Relaxed point defects in CdHgAs4 (F222)

Each is one defect in a periodic cell, named by the atoms that it adds and removes. Nearby atoms may have rearranged, and its site needn't be the most stable one. Unless it was free, the lattice is the bulk crystal's, which may come from another functional.

One Hg vacancy (As32Cd8Hg7, charge -2), loosely relaxed in r2SCAN+rVV10:
47
Lattice="-11.2616 0 0 0 11.302 0 -5.6308 5.651 -9.4611" pbc="T T T"
Cd -5.638 5.668 -9.429
As -7.28 10.197 -8.918
As -15.051 12.291 -8.867
As -12.907 15.854 -8.934
As -9.427 6.687 -8.849
Hg -8.68 14.135 -8.271
As -15.02 4.657 -7.69
As -9.416 10.26 -7.738
As -7.295 6.749 -7.641
As -12.922 12.377 -7.625
Cd -11.32 5.709 -7.109
Cd -5.649 11.324 -7.108
As -15.012 6.834 -6.588
As -12.934 10.126 -6.628
As -7.266 4.567 -6.536
As -9.449 12.348 -6.47
Hg -8.836 8.491 -5.88
Hg -14.433 14.142 -5.893
As -9.42 4.604 -5.401
As -3.776 10.2 -5.414
As -12.945 6.74 -5.26
As -7.298 12.384 -5.284
Cd -5.549 5.912 -4.85
Cd -11.344 11.159 -4.771
As -7.281 10.2 -4.181
As -12.906 4.561 -4.143
As -9.456 6.674 -4.096
As -3.785 12.293 -4.119
Hg -8.828 2.847 -3.543
Hg -3.191 8.48 -3.526
As -3.806 4.611 -3.022
As -7.292 6.732 -2.956
As -9.41 10.299 -2.986
As -12.904 12.388 -2.929
Cd -11.181 5.441 -2.263
Cd -5.71 11.425 -2.333
As -7.341 4.559 -1.829
As -1.641 10.207 -1.814
As -9.425 1.087 -1.691
As -3.81 6.678 -1.716
Hg -3.147 2.833 -1.212
Hg -8.799 8.471 -1.187
As -1.648 6.728 -0.566
As -3.786 10.245 -0.642
As -7.298 1.144 -0.481
As -9.407 4.464 -0.515
Cd -5.7 5.649 -0.005

One Cd vacancy (As32Cd7Hg8, charge -2), loosely relaxed in r2SCAN+rVV10:
47
Lattice="-11.2616 0 0 0 11.302 0 -5.6308 5.651 -9.4611" pbc="T T T"
As -7.318 10.211 -8.915
As -12.966 15.854 -8.893
As -9.451 6.679 -8.825
As -15.074 12.327 -8.824
Hg -14.521 8.474 -8.291
Hg -8.809 14.134 -8.287
As -7.222 6.654 -7.783
As -15.156 15.945 -7.794
As -9.442 10.186 -7.69
As -12.924 12.406 -7.672
Cd -11.271 5.585 -7.087
Cd -5.656 11.239 -7.06
As -7.291 4.547 -6.556
As -12.954 10.213 -6.596
As -3.875 6.702 -6.468
As -9.454 12.311 -6.493
Hg -8.128 8.353 -6.002
Hg -14.523 14.202 -5.96
As -9.415 4.616 -5.326
As -12.968 6.708 -5.31
As -3.802 10.205 -5.341
As -7.313 12.403 -5.298
Cd -11.338 11.289 -4.755
Cd -5.7 5.687 -4.701
As -12.917 4.542 -4.174
As -7.333 10.235 -4.171
As -3.791 12.337 -4.15
As -9.435 6.741 -4.128
Hg -8.932 2.76 -3.498
Hg -2.511 8.583 -3.468
As -3.786 4.638 -2.989
As -9.479 10.247 -3.009
As -7.318 6.728 -2.863
As -12.917 12.411 -2.91
Cd -11.284 5.753 -2.402
Cd -5.649 11.398 -2.388
As -7.283 4.527 -1.801
As -3.817 6.757 -1.778
As -1.573 10.293 -1.703
As -9.556 12.298 -1.682
Hg -3.187 2.842 -1.167
Hg -8.896 8.496 -1.157
As -9.429 4.603 -0.663
As -3.795 10.262 -0.669
As -7.351 1.075 -0.576
As -1.688 6.731 -0.549
Cd -5.609 5.656 -0.003

One As vacancy (As31Cd8Hg8, charge +1), relaxed in r2SCAN+rVV10:
47
Lattice="-11.2616 0 0 0 11.302 0 -5.6308 5.651 -9.4611" pbc="T T T"
Cd -5.633 5.758 -9.381
As -7.315 10.237 -8.925
As -15.124 12.338 -8.881
As -9.367 6.691 -8.812
As -12.971 15.833 -8.82
Hg -13.219 8.562 -8.391
Hg -8.823 14.094 -8.31
As -9.445 10.294 -7.746
As -12.986 12.441 -7.679
As -7.248 6.817 -7.574
As -14.852 5.027 -7.347
Cd -11.233 5.679 -7.069
Cd -5.716 11.414 -7.129
As -7.299 4.591 -6.575
As -12.961 10.3 -6.504
As -9.438 12.375 -6.458
Hg -14.57 14.102 -5.959
Hg -8.944 8.525 -5.896
As -13.475 6.417 -5.703
As -9.417 4.663 -5.355
As -3.873 10.201 -5.438
As -7.3 12.454 -5.251
Cd -11.219 11.314 -4.695
Cd -5.837 5.073 -4.473
As -12.9 4.528 -4.251
As -7.324 10.254 -4.191
As -9.459 6.747 -4.073
As -3.82 12.273 -4.14
Hg -3.358 8.335 -3.711
Hg -8.797 2.884 -3.519
As -3.716 4.543 -2.983
As -7.291 6.86 -2.933
As -9.424 10.304 -2.943
As -12.927 12.345 -2.944
Cd -11.296 5.59 -2.365
Cd -5.577 11.113 -2.399
As -7.379 4.669 -1.82
As -3.816 6.658 -1.779
As -1.589 10.162 -1.818
As -9.448 1.103 -1.7
Hg -3.07 2.796 -1.166
Hg -8.732 8.528 -1.127
As -7.259 0.976 -0.613
As -9.499 4.543 -0.583
As -1.684 6.775 -0.577
As -3.714 10.253 -0.634
Cd -5.686 5.719 -0.021

One As vacancy (As31Cd8Hg8, charge -1), relaxed in r2SCAN+rVV10:
47
Lattice="-11.2616 0 0 0 11.302 0 -5.6308 5.651 -9.4611" pbc="T T T"
Cd -16.794 5.73 -9.384
As -7.304 10.353 -8.957
As -15.089 12.375 -8.924
As -12.927 15.904 -8.923
As -9.385 6.742 -8.843
Hg -8.98 14.109 -8.334
Hg -15.237 8.205 -7.862
As -9.431 10.28 -7.77
As -12.966 12.357 -7.667
As -7.263 6.731 -7.615
As -14.806 4.937 -7.377
Cd -11.264 5.854 -7.109
Cd -5.616 11.415 -7.132
As -7.307 4.538 -6.57
As -12.91 10.134 -6.613
As -9.467 12.357 -6.484
Hg -14.476 14.046 -5.965
Hg -8.568 8.533 -5.943
As -13.532 6.38 -5.739
As -9.448 4.678 -5.399
As -3.765 10.271 -5.422
As -7.292 12.462 -5.336
Cd -11.295 11.14 -4.768
Cd -5.779 5.071 -4.517
As -12.926 4.541 -4.241
As -9.464 6.787 -4.154
As -7.268 10.278 -4.24
As -3.773 12.309 -4.057
Hg -3.488 8.327 -3.757
Hg -8.939 2.883 -3.567
As -3.733 4.499 -2.95
As -7.313 6.784 -2.973
As -9.393 10.286 -3.03
As -12.869 12.34 -2.91
Cd -11.29 5.679 -2.427
Cd -5.675 11.401 -2.34
As -9.376 1.064 -1.755
As -7.405 4.606 -1.843
As -3.858 6.657 -1.806
As -1.561 10.163 -1.753
Hg -8.554 8.556 -1.171
Hg -2.639 2.81 -1.147
As -9.542 4.607 -0.676
As -1.701 6.862 -0.658
As -3.728 10.297 -0.653
As -7.262 1.171 -0.527
Cd -5.718 5.592 -0.03

One As vacancy (As31Cd8Hg8, charge -3), relaxed in r2SCAN+rVV10:
47
Lattice="-11.2616 0 0 0 11.302 0 -5.6308 5.651 -9.4611" pbc="T T T"
Cd -16.753 5.594 -9.353
As -13.012 15.824 -8.973
As -7.407 10.3 -8.886
As -9.576 6.715 -8.754
As -15.23 12.345 -8.841
Hg -8.792 14.151 -8.269
Hg -15.339 8.27 -8.009
As -7.366 6.77 -7.723
As -9.525 10.306 -7.66
As -13.03 12.252 -7.73
As -15.035 4.535 -7.57
Cd -11.181 4.979 -7.151
Cd -5.584 10.946 -7.015
As -13.034 10.091 -6.569
As -7.303 4.64 -6.535
As -9.555 12.399 -6.406
As -14.5 6.431 -6.092
Hg -8.329 8.53 -5.952
Hg -13.568 13.996 -5.833
As -7.327 12.393 -5.36
As -9.404 4.614 -5.26
As -3.818 10.132 -5.205
Cd -5.59 5.978 -4.844
Cd -11.443 11.175 -4.702
As -13.214 4.838 -4.367
As -9.502 6.794 -4.181
As -7.315 10.267 -4.144
As -3.801 12.336 -4.124
Hg -12.681 8.176 -3.9
Hg -8.145 2.813 -3.501
As -3.94 4.616 -2.956
As -7.367 6.821 -2.969
As -9.458 10.345 -2.993
As -1.694 12.43 -2.831
Cd -11.369 5.748 -2.487
Cd -5.643 11.553 -2.344
As -3.836 6.829 -1.876
As -7.405 4.69 -1.78
As -9.406 1.132 -1.719
As -1.628 10.281 -1.66
Hg -8.939 8.474 -1.209
Hg -3.322 2.86 -1.131
As -9.607 4.635 -0.712
As -1.753 6.801 -0.556
As -3.812 10.298 -0.641
As -7.304 1.129 -0.456
Cd -5.536 5.869 -0.084

One interstitial Hg atom (As32Cd8Hg9, charge +2), relaxed in r2SCAN+rVV10:
49
Lattice="-11.2616 0 0 0 11.302 0 -5.6308 5.651 -9.4611" pbc="T T T"
As -9.378 6.691 -8.859
As -7.249 10.143 -8.915
As -12.893 15.707 -8.889
As -15.027 12.273 -8.817
Hg -14.867 8.469 -8.269
Hg -8.57 14.089 -8.281
As -9.375 10.26 -7.719
As -12.855 12.413 -7.698
As -15.032 15.897 -7.738
As -7.267 6.785 -7.617
Cd -11.632 7.849 -7.567
Cd -5.575 11.126 -7.09
Hg -11.16 4.627 -6.997
As -7.239 4.571 -6.6
As -12.792 10.255 -6.554
As -3.829 6.66 -6.426
As -9.393 12.346 -6.446
Hg -8.765 8.48 -5.862
Hg -14.657 14.113 -5.906
As -3.683 10.164 -5.389
As -12.915 6.752 -5.311
As -7.234 12.259 -5.287
As -9.277 4.471 -5.247
Cd -5.668 5.598 -4.673
Cd -11.212 11.322 -4.682
As -12.847 4.515 -4.268
As -9.417 6.631 -4.124
As -7.244 10.111 -4.115
As -3.738 12.269 -4.14
Hg -8.045 2.709 -3.471
Hg -2.783 8.467 -3.522
As -3.704 4.609 -3.034
As -7.284 6.726 -2.896
As -9.363 10.289 -2.925
As -12.869 12.435 -2.945
Cd -11.289 5.604 -2.405
Cd -5.571 11.28 -2.368
As -7.218 4.543 -1.758
As -3.725 6.707 -1.777
As -1.622 10.261 -1.819
As -9.321 1.081 -1.648
Hg -3.163 2.809 -1.226
Hg -9.07 8.397 -1.202
As -9.401 4.577 -0.692
As -3.753 10.218 -0.626
As -1.612 6.682 -0.53
As -7.15 0.974 -0.447
Cd -11.256 0.105 -0.006
Cd -5.542 5.826 -0.033

One interstitial Cd atom (As32Cd9Hg8, charge +2), loosely relaxed in r2SCAN+rVV10:
49
Lattice="-11.2616 0 0 0 11.302 0 -5.6308 5.651 -9.4611" pbc="T T T"
As -7.408 10.201 -8.984
As -13.02 15.812 -8.898
As -9.526 6.682 -8.813
As -15.196 12.399 -8.759
Hg -14.535 8.478 -8.254
Hg -8.936 14.125 -8.33
As -7.363 6.742 -7.659
As -9.49 10.226 -7.707
As -12.973 12.293 -7.73
As -15.194 15.925 -7.746
Cd -11.389 5.693 -7.097
Cd -5.803 11.094 -7.089
As -7.399 4.547 -6.56
As -3.924 6.694 -6.457
As -13.004 10.169 -6.518
As -9.521 12.345 -6.51
Cd -5.046 14.086 -6.009
Hg -8.649 8.475 -5.9
Hg -13.108 14.1 -5.897
As -3.886 10.273 -5.363
As -9.506 4.612 -5.337
As -13.033 6.782 -5.303
As -7.406 12.425 -5.266
Cd -5.822 5.846 -4.726
Cd -11.362 11.284 -4.707
As -7.332 10.217 -4.183
As -12.995 4.653 -4.111
As -9.521 6.722 -4.111
As -3.918 12.368 -4.121
Hg -8.971 2.852 -3.494
Hg -3.333 8.5 -3.53
As -3.931 4.542 -3.076
As -9.479 10.272 -3.02
As -1.754 12.434 -2.914
As -7.42 6.75 -2.842
Cd -11.288 5.767 -2.318
Cd -5.732 11.415 -2.346
As -1.773 10.221 -1.862
As -7.396 4.548 -1.8
As -3.901 6.639 -1.79
As -9.527 1.04 -1.728
Hg -3.317 2.811 -1.185
Hg -8.918 8.503 -1.167
As -3.888 10.266 -0.651
As -9.507 4.645 -0.571
As -1.765 6.746 -0.581
As -7.406 1.073 -0.5
Cd -5.648 5.452 -0.039
Cd -0.113 11.262 -0.038

One interstitial As atom (As33Cd8Hg8, charge +1), loosely relaxed in r2SCAN+rVV10:
49
Lattice="-11.2616 0 0 0 11.302 0 -5.6308 5.651 -9.4611" pbc="T T T"
As -7.294 10.283 -8.945
As -13.044 15.733 -8.916
As -9.46 6.686 -8.82
As -15.047 12.251 -8.83
Hg -14.191 8.421 -8.295
Hg -9.246 14.098 -8.295
As -5.863 14.739 -8.016
As -7.273 6.891 -7.738
As -9.437 10.261 -7.749
As -12.875 12.279 -7.727
As -14.915 4.38 -7.275
Cd -11.309 5.572 -7.139
Cd -5.696 11.418 -7.12
As -15.088 6.659 -6.456
As -12.99 10.149 -6.545
As -7.088 4.879 -6.388
As -9.539 12.314 -6.438
Hg -8.534 8.511 -5.96
Hg -13.583 13.937 -5.752
As -9.356 4.521 -5.444
As -3.9 10.252 -5.414
As -12.913 6.67 -5.284
As -7.383 12.371 -5.274
Cd -11.388 11.254 -4.699
Cd -5.529 5.96 -4.511
As -9.421 6.66 -4.24
As -7.356 10.191 -4.151
As -3.918 12.355 -4.189
As -12.818 4.53 -4.062
Hg -3.092 8.468 -3.65
Hg -8.416 2.821 -3.527
As -3.745 4.527 -3.017
As -9.501 10.232 -3.007
As -7.377 6.777 -2.864
As -1.8 12.274 -2.898
Cd -11.195 5.804 -2.355
Cd -5.68 11.353 -2.37
As -1.758 10.067 -1.918
As -7.326 4.579 -1.826
As -3.764 6.666 -1.822
As -9.515 12.343 -1.777
Hg -9.012 8.457 -1.161
Hg -3.199 2.821 -1.141
As -3.823 10.265 -0.661
As -9.46 4.525 -0.639
As -1.656 6.813 -0.596
As -7.409 0.958 -0.521
Cd -5.547 5.573 -0.09
Cd -0.09 11.292 -0.149

One interstitial As atom (As33Cd8Hg8, charge +3), relaxed in r2SCAN+rVV10:
49
Lattice="-11.2616 0 0 0 11.302 0 -5.6308 5.651 -9.4611" pbc="T T T"
As -14.92 12.361 -8.968
As -12.895 15.887 -8.947
As -9.366 6.628 -8.821
As -7.232 9.897 -8.786
Hg -14.557 8.411 -8.29
Hg -8.986 14.065 -8.27
As -15.023 15.824 -7.763
As -7.173 6.686 -7.701
As -9.399 10.188 -7.738
As -12.908 12.27 -7.583
Cd -5.67 12.126 -7.332
Cd -11.217 5.525 -7.104
As -7.209 4.5 -6.586
As -12.99 10.054 -6.581
As -15.041 6.589 -6.477
As -9.423 12.281 -6.443
As -5.948 9.314 -6.219
Hg -9.331 8.387 -5.903
Hg -14.291 14.066 -5.937
As -9.346 4.602 -5.406
As -12.89 6.652 -5.299
As -7.282 12.591 -5.321
As -3.735 10.087 -5.132
Cd -11.307 11.142 -4.76
Cd -5.576 5.468 -4.73
As -12.876 4.469 -4.193
As -7.044 10.444 -4.203
As -3.804 12.33 -4.092
As -9.438 6.617 -4.05
Hg -9.012 2.836 -3.55
Hg -2.661 8.282 -3.383
As -9.295 10.082 -3.162
As -3.718 4.564 -2.966
As -7.225 6.65 -2.977
As -12.89 12.322 -2.947
Cd -11.268 5.473 -2.324
Cd -5.522 11.432 -2.221
As -7.241 4.449 -1.863
As -9.378 12.19 -1.895
As -1.587 10.155 -1.806
As -3.714 6.596 -1.597
Hg -8.145 8.457 -1.253
Hg -3.276 2.701 -1.242
As -7.306 1.112 -0.58
As -9.358 4.562 -0.643
As -3.726 10.195 -0.645
As -1.545 6.503 -0.405
Cd -11.177 11.269 -0.056
Cd -5.678 5.569 0

One interstitial As atom (As33Cd8Hg8, charge -1), loosely relaxed in r2SCAN+rVV10:
49
Lattice="-11.2616 0 0 0 11.302 0 -5.6308 5.651 -9.4611" pbc="T T T"
Cd -5.687 16.482 -9.44
As -7.23 10.265 -8.919
As -12.771 15.797 -8.908
As -9.364 6.635 -8.806
As -14.958 12.24 -8.836
Hg -14.247 8.457 -8.299
Hg -9.17 14.114 -8.258
As -6.619 14.32 -7.987
As -9.401 10.245 -7.772
As -14.857 4.674 -7.696
As -7.171 6.752 -7.704
As -12.844 12.395 -7.657
Cd -5.753 11.699 -7.156
Cd -11.202 5.636 -7.05
As -12.963 10.21 -6.562
As -14.914 6.727 -6.437
As -9.553 12.257 -6.399
As -7.024 4.756 -6.274
Hg -8.535 8.463 -6.009
Hg -14.507 14.159 -5.923
As -3.904 10.261 -5.503
As -9.283 4.559 -5.346
As -12.807 6.72 -5.2
As -7.423 12.33 -5.169
Cd -11.367 11.274 -4.698
Cd -5.446 6.012 -4.54
As -12.82 4.47 -4.213
As -9.365 6.687 -4.166
As -3.872 12.329 -4.195
As -7.377 10.145 -4.129
Hg -3.132 8.532 -3.654
Hg -8.715 2.766 -3.445
As -3.691 4.556 -3.019
As -1.762 12.385 -2.95
As -9.497 10.201 -2.948
As -7.294 6.784 -2.83
Cd -11.183 5.614 -2.437
Cd -5.681 11.319 -2.412
As -1.775 10.174 -1.971
As -7.226 4.551 -1.844
As -3.7 6.69 -1.814
As -9.536 12.274 -1.647
Hg -3.162 2.83 -1.113
Hg -8.983 8.455 -1.103
As -9.363 4.533 -0.661
As -1.548 6.736 -0.701
As -3.868 10.265 -0.711
As -7.321 1.023 -0.558
Cd -5.577 5.733 -0.05

One interstitial As atom (As33Cd8Hg8, charge -3), relaxed in r2SCAN+rVV10:
49
Lattice="-11.2616 0 0 0 11.302 0 -5.6308 5.651 -9.4611" pbc="T T T"
Cd -11.34 11.352 -9.345
As -7.289 10.012 -9.062
As -9.611 6.633 -8.907
As -13.106 15.821 -8.875
As -15.085 12.361 -8.673
Hg -7.708 13.98 -8.348
Hg -13.726 8.553 -8.159
As -7.463 6.917 -7.78
As -9.414 10.241 -7.814
As -15.269 4.644 -7.744
As -12.923 12.505 -7.487
Cd -5.611 10.915 -7.189
Cd -11.41 5.581 -7.124
As -7.361 4.718 -6.697
As -9.267 12.329 -6.618
As -3.95 6.765 -6.527
As -12.76 10.334 -6.353
Hg -9.113 8.42 -5.896
Hg -3.507 14.175 -5.846
As -9.523 4.573 -5.569
As -3.726 10.133 -5.372
As -7.193 11.969 -5.387
As -13.075 6.668 -5.303
Cd -5.723 5.706 -4.721
Cd -11.153 12.058 -4.705
As -13.146 4.501 -4.227
Hg -6.704 3.042 -4.054
As -9.594 6.53 -4.125
As -7.4 9.919 -4.079
As -4.018 12.207 -4.138
As -9.648 2.718 -3.57
Hg -3.029 8.422 -3.5
As -9.564 10.227 -2.973
As -3.93 4.707 -2.918
As -7.444 6.735 -2.912
As -1.9 12.385 -2.946
Cd -11.131 4.745 -2.464
Cd -5.703 10.997 -2.301
As -1.781 10.243 -1.812
As -7.301 4.616 -1.682
As -9.464 12.306 -1.691
As -3.76 6.746 -1.607
Hg -3.421 2.763 -1.262
Hg -8.991 8.427 -1.162
As -1.494 6.512 -0.753
As -7.326 1.039 -0.534
As -3.877 10.107 -0.537
As -9.381 4.584 -0.403
Cd -0.14 0.23 -0.078

One interstitial As atom (As33Cd8Hg8, charge +2, atomic moments summing to 0.6 μB), relaxed in r2SCAN+rVV10:
49
Lattice="-11.2616 0 0 0 11.302 0 -5.6308 5.651 -9.4611" pbc="T T T"
Cd -11.304 11.171 -9.442
As -7.242 9.977 -8.961
As -9.349 6.648 -8.875
As -14.98 12.351 -8.93
As -12.904 15.893 -8.928
Hg -14.685 8.429 -8.289
Hg -8.961 14.065 -8.264
As -9.354 10.193 -7.78
As -15.042 15.794 -7.761
As -7.211 6.72 -7.678
As -12.926 12.252 -7.597
Cd -5.7 11.7 -7.32
Cd -11.199 5.645 -7.15
As -7.245 4.519 -6.593
As -13.009 10.04 -6.587
As -15.056 6.577 -6.486
As -9.388 12.262 -6.46
Hg -9.248 8.377 -5.952
As -5.876 9.239 -5.893
Hg -14.17 14.064 -5.936
As -9.387 4.594 -5.413
As -7.237 12.606 -5.35
As -12.894 6.68 -5.336
As -3.673 10.074 -5.038
Cd -5.617 5.51 -4.756
Cd -11.266 11.094 -4.801
As -12.899 4.508 -4.221
As -9.437 6.628 -4.069
As -7.028 10.526 -4.088
As -3.766 12.325 -4.083
Hg -8.925 2.832 -3.565
Hg -2.729 8.258 -3.371
As -9.282 10.089 -3.136
As -3.768 4.536 -3.024
As -7.247 6.651 -2.959
As -12.844 12.276 -2.945
Cd -11.306 5.554 -2.356
Cd -5.497 11.567 -2.158
As -9.396 12.206 -1.884
As -7.276 4.454 -1.844
As -1.564 10.115 -1.771
As -3.813 6.574 -1.69
Hg -3.034 2.732 -1.283
Hg -8.189 8.455 -1.219
As -9.409 4.577 -0.663
As -3.714 10.184 -0.643
As -7.344 1.128 -0.537
As -1.641 6.568 -0.502
Cd -11.2 11.302 -0.023

Hg in place of one As atom (As31Cd8Hg9, charge +1), loosely relaxed in r2SCAN+rVV10:
48
Lattice="-11.2616 0 0 0 11.302 0 -5.6308 5.651 -9.4611" pbc="T T T"
As -7.331 10.215 -8.934
As -15.082 12.295 -8.909
As -12.981 15.807 -8.853
As -9.442 6.727 -8.784
Hg -13.252 8.572 -8.34
Hg -8.866 14.088 -8.318
As -15.261 15.718 -7.952
As -9.448 10.278 -7.726
As -12.965 12.438 -7.671
As -7.28 6.829 -7.601
Cd -5.726 11.453 -7.179
Cd -11.365 5.721 -7.038
As -7.309 4.582 -6.642
As -12.979 10.314 -6.47
As -9.462 12.369 -6.456
Hg -14.685 6.426 -6.442
Hg -14.557 14.157 -5.954
Hg -8.962 8.518 -5.862
As -9.414 4.653 -5.41
As -3.912 10.227 -5.438
As -7.309 12.451 -5.283
As -12.632 6.927 -4.957
Cd -11.243 11.31 -4.676
Cd -5.808 5.091 -4.582
As -12.854 4.581 -4.215
As -7.318 10.265 -4.195
As -3.871 12.322 -4.163
As -9.413 6.703 -4.064
Hg -8.806 2.902 -3.563
Hg -3.311 8.506 -3.563
As -3.724 4.603 -3.015
As -7.238 6.794 -2.957
As -9.42 10.323 -2.954
As -12.987 12.381 -2.969
Cd -5.62 11.164 -2.38
Cd -11.237 5.515 -2.271
As -1.691 10.204 -1.851
As -7.322 4.609 -1.833
As -3.844 6.688 -1.768
As -9.472 1.132 -1.727
Hg -8.774 8.428 -1.251
Hg -3.182 2.811 -1.185
As -7.317 1.001 -0.584
As -9.426 4.494 -0.558
As -1.706 6.753 -0.571
As -3.791 10.294 -0.603
Cd -0.134 0.197 -0.061
Cd -5.686 5.701 -0.007

Hg in place of one As atom (As31Cd8Hg9, charge +3), loosely relaxed in r2SCAN+rVV10:
48
Lattice="-11.2616 0 0 0 11.302 0 -5.6308 5.651 -9.4611" pbc="T T T"
As -7.345 10.225 -8.922
As -15.124 12.296 -8.895
As -9.436 6.727 -8.79
As -12.982 15.843 -8.832
Hg -13.305 8.564 -8.37
Hg -8.843 14.102 -8.304
As -15.229 15.728 -7.932
As -9.465 10.278 -7.745
As -12.988 12.416 -7.684
As -7.271 6.792 -7.583
Cd -5.712 11.364 -7.139
Cd -11.3 5.706 -7.05
As -7.284 4.57 -6.61
As -12.972 10.3 -6.493
As -9.487 12.379 -6.468
Hg -14.866 6.57 -6.421
Hg -14.549 14.111 -5.972
Hg -8.911 8.544 -5.885
As -9.394 4.665 -5.397
As -3.877 10.209 -5.427
As -7.319 12.417 -5.29
As -12.635 6.872 -4.994
Cd -11.237 11.298 -4.687
Cd -5.791 5.074 -4.54
As -12.905 4.58 -4.26
As -7.32 10.25 -4.198
As -3.857 12.32 -4.158
As -9.435 6.743 -4.088
Hg -8.823 2.86 -3.593
Hg -3.247 8.488 -3.57
As -3.719 4.588 -2.975
As -9.429 10.294 -2.962
As -12.983 12.371 -2.964
As -7.26 6.805 -2.931
Cd -5.609 11.17 -2.392
Cd -11.262 5.629 -2.32
As -7.389 4.65 -1.826
As -3.824 6.696 -1.771
As -1.701 10.208 -1.839
As -9.476 1.108 -1.739
Hg -3.054 2.801 -1.167
Hg -8.747 8.459 -1.194
As -7.31 0.999 -0.612
As -9.478 4.492 -0.595
As -3.796 10.29 -0.598
As -1.697 6.76 -0.549
Cd -0.106 0.182 -0.048
Cd -5.668 5.741 -0.013

Hg in place of one As atom (As31Cd8Hg9, charge +2, atomic moments summing to 0.6 μB), relaxed in r2SCAN+rVV10:
48
Lattice="-11.2616 0 0 0 11.302 0 -5.6308 5.651 -9.4611" pbc="T T T"
As -7.339 10.217 -8.926
As -15.097 12.293 -8.905
As -9.448 6.729 -8.788
As -12.99 15.817 -8.84
Hg -13.273 8.565 -8.343
Hg -8.84 14.094 -8.316
As -15.257 15.713 -7.943
As -9.457 10.279 -7.733
As -12.973 12.426 -7.679
As -7.283 6.823 -7.597
Cd -5.722 11.426 -7.164
Cd -11.339 5.705 -7.043
As -7.297 4.586 -6.634
As -12.974 10.309 -6.475
As -9.471 12.376 -6.462
Hg -14.741 6.473 -6.437
Hg -14.56 14.121 -5.962
Hg -8.955 8.53 -5.869
As -9.401 4.66 -5.405
As -3.897 10.22 -5.431
As -7.311 12.442 -5.283
As -12.623 6.91 -4.973
Cd -11.24 11.311 -4.678
Cd -5.792 5.098 -4.577
As -12.87 4.585 -4.235
As -7.319 10.262 -4.2
As -3.863 12.32 -4.154
As -9.437 6.721 -4.072
Hg -8.815 2.879 -3.579
Hg -3.281 8.505 -3.561
As -3.72 4.602 -3.005
As -7.252 6.791 -2.95
As -9.423 10.312 -2.959
As -12.981 12.385 -2.965
Cd -5.618 11.163 -2.384
Cd -11.248 5.538 -2.282
As -7.347 4.626 -1.833
As -3.83 6.694 -1.769
As -1.694 10.214 -1.846
As -9.472 1.121 -1.73
Hg -3.16 2.812 -1.18
Hg -8.77 8.441 -1.231
As -7.314 0.995 -0.591
As -9.44 4.488 -0.572
As -1.696 6.755 -0.56
As -3.792 10.293 -0.602
Cd -0.123 0.199 -0.055
Cd -5.672 5.713 -0.009

Cd in place of one As atom (As31Cd9Hg8, charge +1), loosely relaxed in r2SCAN+rVV10:
48
Lattice="-11.2616 0 0 0 11.302 0 -5.6308 5.651 -9.4611" pbc="T T T"
As -7.331 10.214 -8.933
As -15.076 12.314 -8.91
As -9.441 6.723 -8.789
As -13.001 15.813 -8.835
Hg -13.289 8.583 -8.345
Hg -8.873 14.083 -8.32
As -15.267 15.771 -7.891
As -9.448 10.272 -7.724
As -12.961 12.458 -7.668
As -7.278 6.817 -7.608
Cd -5.725 11.463 -7.186
Cd -11.356 5.712 -7.045
As -7.315 4.571 -6.645
As -12.977 10.33 -6.477
As -9.461 12.365 -6.456
Cd -14.65 6.511 -6.449
Hg -8.97 8.508 -5.859
Hg -14.574 14.157 -5.94
As -9.414 4.649 -5.405
As -3.911 10.231 -5.446
As -7.309 12.45 -5.283
As -12.593 6.947 -4.968
Cd -11.242 11.309 -4.677
Cd -5.819 5.041 -4.572
As -12.85 4.595 -4.23
As -7.318 10.263 -4.201
As -3.873 12.317 -4.159
As -9.404 6.697 -4.052
Hg -8.817 2.896 -3.557
Hg -3.303 8.49 -3.588
As -3.716 4.602 -3.022
As -7.222 6.785 -2.963
As -9.42 10.318 -2.957
As -12.988 12.37 -2.971
Cd -5.63 11.157 -2.379
Cd -11.245 5.503 -2.272
As -1.705 10.189 -1.861
As -7.318 4.604 -1.825
As -3.845 6.687 -1.776
As -9.478 1.123 -1.724
Hg -8.748 8.436 -1.253
Hg -3.172 2.81 -1.189
As -7.324 0.997 -0.577
As -9.427 4.509 -0.553
As -1.709 6.752 -0.573
As -3.8 10.288 -0.606
Cd -0.141 0.151 -0.067
Cd -5.683 5.706 -0.001

Cd in place of one As atom (As31Cd9Hg8, charge +3), loosely relaxed in r2SCAN+rVV10:
48
Lattice="-11.2616 0 0 0 11.302 0 -5.6308 5.651 -9.4611" pbc="T T T"
As -7.346 10.224 -8.921
As -15.125 12.319 -8.9
As -9.439 6.726 -8.798
As -13.018 15.841 -8.819
Hg -13.33 8.57 -8.366
Hg -8.841 14.097 -8.309
As -15.248 15.8 -7.845
As -9.468 10.266 -7.746
As -12.989 12.429 -7.685
As -7.274 6.778 -7.593
Cd -11.298 5.682 -7.07
Cd -5.709 11.387 -7.148
As -7.29 4.558 -6.615
As -12.975 10.315 -6.492
As -9.485 12.37 -6.474
Cd -14.841 6.651 -6.401
Hg -14.529 14.113 -5.96
Hg -8.912 8.534 -5.884
As -9.396 4.663 -5.398
As -3.882 10.205 -5.432
As -7.319 12.416 -5.291
As -12.602 6.894 -5.016
Cd -11.231 11.296 -4.688
Cd -5.81 5.03 -4.53
As -12.9 4.598 -4.275
As -7.321 10.25 -4.203
As -3.863 12.315 -4.157
As -9.425 6.737 -4.082
Hg -8.826 2.857 -3.592
Hg -3.229 8.477 -3.579
As -3.711 4.584 -2.987
As -9.428 10.293 -2.962
As -12.987 12.352 -2.968
As -7.246 6.794 -2.933
Cd -5.622 11.171 -2.387
Cd -11.264 5.631 -2.322
As -7.386 4.636 -1.824
As -3.828 6.689 -1.778
As -1.712 10.189 -1.847
As -9.487 1.108 -1.74
Hg -3.043 2.8 -1.173
Hg -8.706 8.472 -1.197
As -7.327 0.991 -0.6
As -9.474 4.51 -0.585
As -1.701 6.757 -0.553
As -3.803 10.285 -0.6
Cd -0.107 0.138 -0.053
Cd -5.667 5.737 -0.01
